Relaxed surfaces of SiW2B2 (Cmmm)

Miller indices refer to the conventional cell with roughly a = 3.1 Å, b = 10.6 Å, c = 3.1 Å. A slab's termination, or an adsorbate's site, needn't be the most stable one. Unless it was free, the lattice is the bulk crystal's, which may come from another functional.

A (010) slab (12 B, 6 Si and 12 W atoms), relaxed in r2SCAN:
30
Lattice="4.3721 0 0 0.1085 4.3707 0 0 0 31.4754" pbc="T T F"
Si 0.109 4.37 7.565
W 0.055 2.185 8.933
W 2.295 4.37 8.933
B 2.241 2.185 9.593
B 0.109 4.37 9.726
B 3.296 1.103 10.655
B 1.186 3.266 10.655
W 1.131 1.102 11.42
W 3.351 3.268 11.42
Si 3.311 1.088 12.949
Si 1.171 3.282 12.949
W 1.12 1.093 14.47
W 3.36 3.278 14.47
B 3.306 1.093 15.241
B 1.174 3.278 15.244
B 0 0 16.231
B 2.24 2.185 16.234
W 2.186 0 17.005
W 0.054 2.185 17.005
Si 2.236 2.19 18.526
Si 0.112 4.367 18.527
W 2.195 0.011 20.055
W 4.416 2.176 20.055
B 4.36 0.012 20.82
B 2.251 2.175 20.82
B 1.174 3.279 21.75
B 3.305 1.093 21.882
W 1.12 1.093 22.542
W 3.36 3.279 22.542
Si 1.174 3.278 23.91

A (010) slab (6 B, 3 Si and 6 W atoms), relaxed in r2SCAN with the first 5 atoms held:
15
Lattice="3.0529 0 0 0 3.1296 0 0 0 29.9511" pbc="T T F"
Si 1.526 0 12.948
W 0 1.565 14.473
B 1.526 0 15.243
B 0 0 16.232
W 1.526 1.565 17.003
Si 0 0 7.412
W 1.526 1.565 8.906
B 0 0 9.666
B 1.526 0 10.649
W 0 1.565 11.414
Si 0 0 18.552
W 1.526 1.565 20.022
B 0 0 20.842
B 1.526 0 21.937
W 0 1.565 22.435

A (041) slab (12 B, 6 Si and 12 W atoms), relaxed in r2SCAN:
30
Lattice="3.0529 0 0 -1.5265 8.3843 0 0 0 25.8895" pbc="T T F"
B 1.527 5.156 7.431
B 0 5.821 7.479
Si 1.527 1.249 7.674
W 0 3.526 7.845
W 1.527 7.461 7.955
B 0 8.211 9.495
W 0 5.851 9.817
W 0.001 1.524 9.917
Si 1.527 3.759 9.851
B 1.527 7.541 10.217
B 1.527 2.185 11.511
W 0 8.236 11.823
Si 1.526 6.042 11.903
W 0 3.846 12.031
B 0 1.526 12.271
B 1.526 4.522 13.619
W 1.526 2.202 13.858
Si 0 0.006 13.986
W 0 6.196 14.066
B 0 3.863 14.378
B 1.526 6.892 15.672
Si 0 2.289 16.038
W 1.526 4.524 15.972
W 1.526 0.197 16.072
B 0 6.221 16.395
W 1.526 6.972 17.935
W 1.526 2.522 18.045
Si -0.001 4.799 18.216
B 1.526 0.227 18.41
B 0 0.892 18.458
